Relaxed surfaces of Zr2CrVAs2 (Pmc21)

Miller indices refer to the conventional cell with roughly a = 3.8 Å, b = 8.1 Å, c = 6.7 Å. A slab's termination, or an adsorbate's site, needn't be the most stable one. Unless it was free, the lattice is the bulk crystal's, which may come from another functional.

A (102) slab (20 As, 10 Cr, 10 V and 20 Zr atoms, net moment 6.5 μB), relaxed in r2SCAN with the first 20 atoms held:
60
Lattice="8.0497 0 0 0 10.043 0 0 0 26.3535" pbc="T T F"
Zr 4.666 0.163 11.125
Zr 3.383 5.185 11.125
As 3.091 2.462 11.359
As 4.958 7.484 11.359
As 7.164 3.946 12.496
As 0.886 8.967 12.496
Zr 7.408 1.231 12.721
Zr 0.641 6.253 12.721
V 2.492 0.779 13.222
Cr 1.549 3.349 13.156
V 5.557 5.8 13.222
Cr 6.501 8.37 13.156
Zr 4.666 2.927 13.623
Zr 3.383 7.948 13.623
As 4.958 0.204 13.857
As 3.091 5.226 13.857
As 0.886 1.688 14.994
As 7.164 6.709 14.994
Zr 7.408 3.995 15.219
Zr 0.641 9.017 15.219
As 0.96 3.471 7.437
As 7.09 8.492 7.437
Zr 0.535 0.771 7.861
Zr 7.515 5.792 7.861
V 5.631 0.437 8.324
Cr 6.57 2.91 8.283
V 2.419 5.459 8.324
Cr 1.479 7.932 8.283
As 4.93 4.81 8.564
As 3.12 9.831 8.564
Zr 3.369 2.519 8.686
Zr 4.681 7.54 8.686
As 7.197 1.194 10.084
As 0.853 6.215 10.084
Zr 0.665 3.487 10.239
Zr 7.384 8.509 10.239
Cr 1.594 0.524 10.592
Cr 6.456 5.545 10.592
V 5.545 3.091 10.656
V 2.505 8.112 10.656
Cr 6.509 1.021 15.71
Cr 1.541 6.043 15.71
V 2.438 3.593 15.767
V 5.611 8.614 15.767
Zr 3.365 0.695 16.11
Zr 4.685 5.716 16.11
As 4.933 2.981 16.271
As 3.117 8.002 16.271
Zr 0.649 1.664 17.677
Zr 7.401 6.686 17.677
As 0.872 4.375 17.776
As 7.178 9.397 17.776
V 5.537 1.251 18.044
V 2.512 6.272 18.044
Cr 6.458 3.781 18.099
Cr 1.592 8.802 18.099
Zr 3.481 3.368 18.461
Zr 4.568 8.39 18.461
As 3.081 0.69 18.926
As 4.969 5.711 18.926

A (011) slab (8 As, 4 Cr, 4 V and 8 Zr atoms, net moment 3.5 μB), relaxed in r2SCAN with the first 10 atoms held:
24
Lattice="3.7252 0 0 0 10.4953 0 0 0 24.0466" pbc="T T F"
As 0 6.524 9.936
V 1.863 4.839 10.426
Zr 0 2.439 10.944
Zr 1.863 7.987 11.303
As 0 10.044 11.381
As 1.863 3.498 12.665
Zr 0 5.583 12.704
Zr 1.863 0.636 13.063
Cr 0 8.747 13.626
As 1.863 7.09 14.05
As 1.863 9.579 7.415
Zr 0 1.093 7.766
Zr 1.863 6.913 8.004
Cr 0 4.464 8.438
As 1.863 2.758 8.831
Cr 0 8.927 9.055
V 1.863 0.305 9.784
Cr 0 2.792 14.224
V 1.863 4.669 14.984
As 0 0.367 15.136
V 1.863 9.154 15.541
Zr 0 6.664 15.977
Zr 1.863 1.95 16.268
As 0 3.958 16.579

A (121) slab (20 As, 10 Cr, 10 V and 20 Zr atoms, net moment 9.2 μB), relaxed in r2SCAN with the first 18 atoms held:
60
Lattice="7.6961 0 0 3.6063 10.3586 0 0 0 26.4817" pbc="T T F"
As 3.207 2.251 11.231
V 8.241 8.148 11.372
As 9.76 10.207 11.382
As 4.241 6.396 12.584
Cr 5.789 8.395 12.566
As 7.188 3.919 12.676
Zr 9.286 5.752 12.915
Zr 4.044 0.43 13.091
Cr 6.932 1.47 13.249
V 1.688 2.689 13.243
Zr 4.537 3.729 13.374
Zr 10.597 8.766 13.55
As 1.404 0.2 13.764
V 6.438 6.096 13.906
As 7.957 8.156 13.915
As 2.438 4.344 15.118
Cr 3.986 6.344 15.099
As 5.385 1.867 15.209
As 4.083 0.097 7.395
As 3.097 7.992 7.547
Cr 5.703 1.977 7.646
Zr 5.152 9.724 7.979
Zr 7.687 4.492 8.198
Cr 2.75 5.553 8.182
V 5.293 6.742 8.313
As 4.961 4.252 8.426
Zr 8.13 7.797 8.362
Zr 2.887 2.448 8.54
As 7.983 1.76 8.654
V 9.948 10.101 8.875
Cr 3.998 0.121 9.99
As 6.055 8.45 10.103
As 8.988 5.963 10.192
Zr 3.383 7.792 10.389
Zr 5.865 2.474 10.531
V 3.531 4.728 10.644
Cr 8.687 3.48 10.665
Zr 6.324 5.754 10.821
Zr 1.081 0.464 11.002
Zr 7.492 3.707 15.464
Zr 5.882 8.765 15.648
V 7.61 0.67 15.816
Zr 2.728 1.7 15.923
Cr 8.681 9.771 15.852
Zr 8.822 6.724 16.095
As 3.234 8.519 16.235
As 6.146 6.115 16.412
V 4.626 4.041 16.497
Cr 2.264 4.381 17.654
As 8.294 2.376 17.819
Zr 5.685 1.747 17.902
As 7.233 10.261 18.027
Zr 4.04 6.742 18.112
V 9.498 8.985 18.19
Zr 4.516 9.997 18.222
Cr 6.957 7.773 18.259
Zr 7.058 4.777 18.505
V 2.941 2.255 18.727
As 9.114 6.52 18.94
As 4.513 4.125 19.101

A (010) slab (8 As, 4 Cr, 4 V and 8 Zr atoms, net moment 5.9 μB), relaxed in r2SCAN:
24
Lattice="3.7252 0 0 0 6.7345 0 0 0 29.8169" pbc="T T F"
As 0 1.606 7.659
Zr 1.863 3.568 7.668
Cr 0 5.834 8.403
V 1.863 0.907 9.278
As 1.863 5.151 9.991
Zr 0 3.128 10.215
Zr 0 6.488 11.542
As 1.863 1.749 11.787
V 1.863 4.25 12.435
Cr 0 2.51 13.348
As 0 4.981 14.033
Zr 1.863 0.234 14.262
Zr 1.863 3.601 15.555
As 0 1.614 15.784
Cr 0 5.877 16.469
V 1.863 0.883 17.382
As 1.863 5.117 18.03
Zr 0 3.121 18.275
Zr 0 6.496 19.601
As 1.863 1.784 19.826
V 1.863 4.274 20.539
Cr 0 2.466 21.414
Zr 1.863 0.201 22.149
As 0 4.973 22.158
